Relaxed surfaces of TiGePd6 (Fm-3m)

Miller indices refer to the conventional cell with roughly a = 7.8 Å. A slab's termination, or an adsorbate's site, needn't be the most stable one. Unless it was free, the lattice is the bulk crystal's, which may come from another functional.

A (111) slab (3 Ge, 18 Pd and 3 Ti atoms), relaxed in r2SCAN with the first 8 atoms held:
24
Lattice="5.5068 0 0 -2.7534 4.7691 0 0 0 25.9408" pbc="T T F"
Pd 0 1.59 11.846
Ge 2.753 1.59 11.846
Pd -1.377 3.974 11.846
Pd 1.377 3.974 11.846
Pd 1.377 0.795 14.094
Pd 4.13 0.795 14.094
Ti 0 3.179 14.094
Pd 2.753 3.179 14.094
Pd 1.364 0.788 7.352
Pd 4.143 0.788 7.352
Pd 2.753 3.194 7.352
Ge 0 3.179 7.53
Ti 0 0 9.428
Pd 2.753 0.009 9.607
Pd 1.385 2.38 9.607
Pd 4.122 2.38 9.607
Pd -1.376 2.385 16.343
Pd 1.376 2.385 16.343
Pd 0 4.768 16.343
Ge 0 0 16.56
Ti 2.753 1.59 18.463
Pd 0 1.577 18.621
Pd -1.388 3.981 18.621
Pd 1.388 3.981 18.621

A (311) slab (5 Ge, 30 Pd and 5 Ti atoms), relaxed in r2SCAN with the first 16 atoms held:
40
Lattice="5.5068 0 0 -2.7534 9.1321 0 0 0 25.2666" pbc="T T F"
Pd 0 4.151 10.872
Ti 2.753 4.151 10.872
Pd -1.377 8.717 10.872
Pd 1.377 8.717 10.872
Pd 1.377 2.075 12.046
Pd 4.13 2.075 12.046
Ge 0 6.641 12.046
Pd 2.753 6.641 12.046
Ti 0 0 13.22
Pd 2.753 0 13.22
Pd -1.377 4.566 13.22
Pd 1.377 4.566 13.22
Pd 0 2.491 14.394
Ge 2.753 2.491 14.394
Pd -1.377 7.057 14.394
Pd 1.377 7.057 14.394
Pd 0 6.12 7.435
Pd 1.369 1.085 7.545
Pd 4.137 1.085 7.545
Ge 2.753 5.649 7.676
Pd 2.753 8.011 8.255
Pd 1.382 3.751 8.499
Pd 4.125 3.751 8.499
Ti 0 8.383 8.547
Ge 0 1.638 9.667
Pd 2.753 1.751 9.754
Pd -1.363 6.214 9.775
Pd 1.363 6.214 9.775
Pd 1.38 0.463 15.5
Pd 4.127 0.463 15.5
Pd 2.753 4.741 15.528
Ti 0 4.982 15.643
Ge 2.753 7.281 16.628
Pd 0 7.705 16.926
Pd 1.351 2.807 17.001
Pd 4.156 2.807 17.001
Ti 2.753 0.952 17.66
Pd -1.353 5.462 17.727
Pd 1.353 5.462 17.727
Pd 0 0.337 17.811

A (531) slab (8 Ge, 48 Pd and 8 Ti atoms), relaxed in r2SCAN with the first 24 atoms held:
64
Lattice="9.5381 0 0 -1.5897 9.4047 0 0 0 24.5729" pbc="T T F"
Pd 0 2.418 10.641
Ti 4.769 2.418 10.641
Pd -0.795 7.121 10.641
Pd 3.974 7.121 10.641
Pd 2.385 3.628 11.299
Pd 7.154 3.628 11.299
Ge 1.59 8.33 11.299
Pd 6.359 8.33 11.299
Pd 0.795 0.134 11.957
Pd 5.564 0.134 11.957
Ti 0 4.837 11.957
Pd 4.769 4.837 11.957
Pd 3.179 1.344 12.616
Ge 7.948 1.344 12.616
Pd 2.385 6.046 12.616
Pd 7.154 6.046 12.616
Pd 0.795 2.553 13.274
Pd 5.564 2.553 13.274
Pd 0 7.255 13.274
Ti 4.769 7.255 13.274
Ge 3.179 3.762 13.932
Pd 7.948 3.762 13.932
Pd 2.385 8.464 13.932
Pd 7.154 8.464 13.932
Pd 1.478 1.073 7.515
Pd 1.276 5.557 7.522
Ge 6.257 1.329 7.717
Pd 5.457 5.987 7.724
Pd 3.975 2.201 8.049
Pd 8.597 2.161 8.035
Pd 7.944 7.162 8.034
Ti 3.234 6.963 8.206
Pd 5.647 8.568 8.36
Pd 0.888 8.14 8.526
Ge 1.466 3.308 8.743
Pd 6.236 3.596 8.758
Pd 3.635 4.621 9.127
Ti -1.562 9.356 9.212
Pd -0.753 4.708 9.311
Pd 3.195 9.339 9.274
Pd 2.44 1.114 10.031
Ge 6.481 5.988 10.013
Pd 7.135 1.239 10.105
Pd 1.542 6.011 10.116
Pd 6.39 0.252 14.504
Pd 0.97 4.868 14.519
Pd 5.455 5.028 14.562
Ti 1.524 0.211 14.702
Pd 4.074 1.543 15.304
Pd 8.674 1.564 15.342
Ge 7.772 6.265 15.289
Pd 3.115 6.362 15.497
Ti 6.414 2.733 15.844
Pd 5.558 7.408 15.912
Pd 1.545 2.554 16.058
Pd 0.5 7.018 16.089
Ge 3.205 8.704 16.343
Pd 3.825 3.938 16.502
Pd 8.821 4.207 16.506
Pd 7.95 8.711 16.536
Pd 2.555 0.144 17.007
Ti 1.619 4.921 16.959
Pd 6.838 0.594 17.114
Pd 6.296 4.861 17.099

A (211) slab (7 Ge, 42 Pd and 7 Ti atoms), relaxed in r2SCAN with the first 20 atoms held:
56
Lattice="5.5068 0 0 0 13.4889 0 0 0 25.8278" pbc="T T F"
Pd 0 4.496 11.324
Ti 2.753 4.496 11.324
Pd 0 11.241 11.324
Ge 2.753 11.241 11.324
Pd 1.377 2.248 12.119
Pd 4.13 2.248 12.119
Pd 1.377 8.993 12.119
Pd 4.13 8.993 12.119
Ti 0 0 12.914
Pd 2.753 0 12.914
Ge 0 6.744 12.914
Pd 2.753 6.744 12.914
Pd 1.377 4.496 13.709
Pd 4.13 4.496 13.709
Pd 1.377 11.241 13.709
Pd 4.13 11.241 13.709
Pd 0 2.248 14.504
Ge 2.753 2.248 14.504
Pd 0 8.993 14.504
Ti 2.753 8.993 14.504
Pd 1.377 2.018 7.495
Pd 4.13 2.018 7.495
Pd 0 13.269 8.098
Ti 2.753 0.062 8.28
Pd 0 7.002 8.271
Ge 2.753 6.548 8.452
Pd 1.382 4.512 8.923
Pd 4.125 4.512 8.923
Pd 1.411 11.113 9.024
Pd 4.096 11.113 9.024
Pd 2.753 8.807 9.473
Ge 0 2.194 9.653
Ti 0 9.04 9.74
Pd 2.753 2.323 9.794
Pd 1.372 0.01 10.505
Pd 4.135 0.01 10.505
Pd 1.361 6.731 10.598
Pd 4.146 6.731 10.598
Pd 1.38 0.054 15.242
Pd 4.127 0.054 15.242
Pd 1.383 6.716 15.294
Pd 4.124 6.716 15.294
Pd 2.753 4.241 16.016
Ge 0 11.043 16.038
Ti 0 4.539 16.23
Pd 2.753 11.387 16.286
Pd 1.42 9.027 16.817
Pd 4.087 9.027 16.817
Pd 1.35 2.086 17.134
Pd 4.157 2.086 17.134
Ti 2.753 0.151 17.441
Ge 2.753 6.593 17.5
Pd 0 13.022 17.501
Pd 0 6.797 17.657
Pd 1.375 4.547 18.333
Pd 4.132 4.547 18.333

A (221) slab (8 Ge, 48 Pd and 8 Ti atoms), relaxed in r2SCAN with the first 24 atoms held:
64
Lattice="5.5068 0 0 0 16.5205 0 0 0 24.4348" pbc="T T F"
Ge 0 3.671 10.595
Pd 2.753 3.671 10.595
Pd 0 11.931 10.595
Ti 2.753 11.931 10.595
Pd 1.377 5.966 11.244
Pd 4.13 5.966 11.244
Pd 1.377 14.226 11.244
Pd 4.13 14.226 11.244
Ti 0 0 11.893
Pd 2.753 0 11.893
Pd 0 8.26 11.893
Ge 2.753 8.26 11.893
Pd 1.377 2.295 12.542
Pd 4.13 2.295 12.542
Pd 1.377 10.555 12.542
Pd 4.13 10.555 12.542
Pd 0 4.589 13.191
Ti 2.753 4.589 13.191
Ge 0 12.849 13.191
Pd 2.753 12.849 13.191
Pd 1.377 6.884 13.84
Pd 4.13 6.884 13.84
Pd 1.377 15.144 13.84
Pd 4.13 15.144 13.84
Pd 1.412 0.548 7.451
Pd 4.095 0.548 7.451
Pd 1.338 8.704 7.483
Pd 4.168 8.704 7.483
Ti 2.753 2.622 8.144
Pd 0 2.81 8.086
Pd 2.753 11.028 8.08
Ge 0 10.953 8.201
Pd 1.359 5.061 8.635
Pd 4.148 5.061 8.635
Pd 1.391 13.287 8.662
Pd 4.116 13.287 8.662
Ti 0 7.276 9.141
Ge 2.753 15.485 9.14
Pd 2.753 7.319 9.317
Pd 0 15.602 9.354
Pd 1.373 1.362 9.993
Pd 4.134 1.362 9.993
Pd 1.389 9.627 10
Pd 4.118 9.627 10
Pd 2.753 9.153 14.414
Pd 0 0.932 14.496
Ge 2.753 0.877 14.55
Ti 0 9.135 14.66
Pd 1.347 3.257 15.236
Pd 4.16 3.257 15.236
Pd 1.398 11.491 15.194
Pd 4.109 11.491 15.194
Ge 0 5.523 15.626
Pd 2.753 5.474 15.739
Pd 0 13.713 15.749
Ti 2.753 13.806 15.662
Pd 1.358 7.754 16.429
Pd 4.149 7.754 16.429
Pd 1.382 15.989 16.456
Pd 4.125 15.989 16.456
Ti 0 1.66 16.829
Ge 2.753 9.907 16.769
Pd 2.753 1.73 16.949
Pd 0 10.064 17.017

A (331) slab (6 Ge, 36 Pd and 6 Ti atoms), relaxed in r2SCAN with the first 16 atoms held:
48
Lattice="5.5068 0 0 2.7534 12.0019 0 0 0 24.5266" pbc="T T F"
Pd 1.377 2.843 10.923
Pd 4.13 2.843 10.923
Pd 2.753 8.843 10.923
Ti 5.507 8.843 10.923
Pd 2.753 5.053 11.817
Ge 5.507 5.053 11.817
Pd 4.13 11.054 11.817
Pd 6.884 11.054 11.817
Pd 2.753 1.263 12.71
Ti 5.507 1.263 12.71
Pd 4.13 7.264 12.71
Pd 6.884 7.264 12.71
Pd 1.377 3.474 13.603
Pd 4.13 3.474 13.603
Ge 2.753 9.475 13.603
Pd 5.507 9.475 13.603
Pd 2.753 0.092 7.545
Pd 1.415 5.956 7.463
Pd 4.092 5.956 7.463
Ti 5.507 0.139 7.631
Pd 1.377 2.313 8.18
Pd 4.13 2.313 8.18
Pd 5.507 8.209 8.303
Ge 2.753 8.101 8.423
Pd 4.096 10.36 9.032
Pd 6.917 10.36 9.032
Ti 2.753 4.466 9.061
Pd 5.507 4.436 9.184
Pd 5.507 0.621 10.003
Ge 2.753 0.776 9.97
Pd 4.139 6.632 10.08
Pd 6.875 6.632 10.08
Pd 5.507 5.667 14.436
Pd 4.126 11.681 14.463
Pd 6.888 11.681 14.463
Ti 2.753 5.613 14.67
Pd 5.507 1.878 15.321
Ge 2.753 1.877 15.49
Pd 4.148 7.922 15.452
Pd 6.865 7.922 15.452
Pd 2.753 10.07 16.248
Ti 5.507 10.272 16.178
Pd 1.392 4.051 16.289
Pd 4.115 4.051 16.289
Ge 5.507 6.186 16.84
Pd 1.409 0.25 17.091
Pd 4.098 0.25 17.091
Pd 2.753 6.297 17.102

A (221) slab (8 Ge, 48 Pd and 8 Ti atoms), relaxed in r2SCAN with the first 28 atoms held:
64
Lattice="5.5068 0 0 0 16.5205 0 0 0 25.0838" pbc="T T F"
Pd 0 4.589 10.595
Ti 2.753 4.589 10.595
Ge 0 12.849 10.595
Pd 2.753 12.849 10.595
Pd 1.377 6.884 11.244
Pd 4.13 6.884 11.244
Pd 1.377 15.144 11.244
Pd 4.13 15.144 11.244
Pd 0 0.918 11.893
Ge 2.753 0.918 11.893
Ti 0 9.178 11.893
Pd 2.753 9.178 11.893
Pd 1.377 3.212 12.542
Pd 4.13 3.212 12.542
Pd 1.377 11.473 12.542
Pd 4.13 11.473 12.542
Ge 0 5.507 13.191
Pd 2.753 5.507 13.191
Pd 0 13.767 13.191
Ti 2.753 13.767 13.191
Pd 1.377 7.801 13.84
Pd 4.13 7.801 13.84
Pd 1.377 16.062 13.84
Pd 4.13 16.062 13.84
Ti 0 1.836 14.489
Pd 2.753 1.836 14.489
Pd 0 10.096 14.489
Ge 2.753 10.096 14.489
Pd 1.339 1.359 7.476
Pd 4.168 1.359 7.476
Pd 2.753 3.687 8.056
Ge 0 3.647 8.186
Pd 0 12.053 8.197
Ti 2.753 12.116 8.277
Pd 1.376 14.319 8.59
Pd 4.131 14.319 8.59
Pd 1.397 5.944 8.676
Pd 4.11 5.944 8.676
Ti 0 0.019 9.192
Pd 2.753 0.024 9.348
Pd 0 8.263 9.339
Ge 2.753 8.154 9.429
Pd 1.414 10.48 9.854
Pd 4.093 10.48 9.854
Pd 1.386 2.311 9.99
Pd 4.121 2.311 9.99
Pd 1.383 12.387 15.105
Pd 4.124 12.387 15.105
Pd 1.396 4.201 15.196
Pd 4.11 4.201 15.196
Ti 2.753 6.538 15.696
Pd 2.753 14.666 15.725
Pd 0 6.432 15.781
Ge 0 14.677 15.92
Pd 1.354 0.42 16.417
Pd 4.153 0.42 16.417
Pd 1.4 8.729 16.421
Pd 4.106 8.729 16.421
Ge 2.753 2.59 16.796
Pd 0 2.721 16.95
Pd 2.753 10.967 17.042
Ti 0 11.123 16.953
Pd 1.342 13.218 17.658
Pd 4.164 13.218 17.658
